Relaxed surfaces of WCu2S4 (I-42m)

Miller indices refer to the conventional cell with roughly a = 5.4 Å, c = 10.3 Å. A slab's termination, or an adsorbate's site, needn't be the most stable one. Unless it was free, the lattice is the bulk crystal's, which may come from another functional.

A (001) slab (6 Cu, 12 S and 3 W atoms), relaxed in r2SCAN:
21
Lattice="5.4199 0 0 0 5.4199 0 0 0 27.9248" pbc="T T F"
S 4.129 1.291 7.374
S 1.291 4.129 7.374
W 0 0 8.659
Cu 2.71 0 8.663
Cu 0 2.71 8.663
S 1.288 1.288 9.952
S 4.132 4.132 9.952
S 3.999 1.421 12.673
S 1.421 3.999 12.673
Cu 2.71 0 13.962
Cu 0 2.71 13.962
W 2.71 2.71 13.962
S 1.421 1.421 15.251
S 3.999 3.999 15.251
S 4.132 1.288 17.973
S 1.288 4.132 17.973
W 0 0 19.266
Cu 2.71 0 19.262
Cu 0 2.71 19.262
S 1.291 1.291 20.551
S 4.129 4.129 20.551
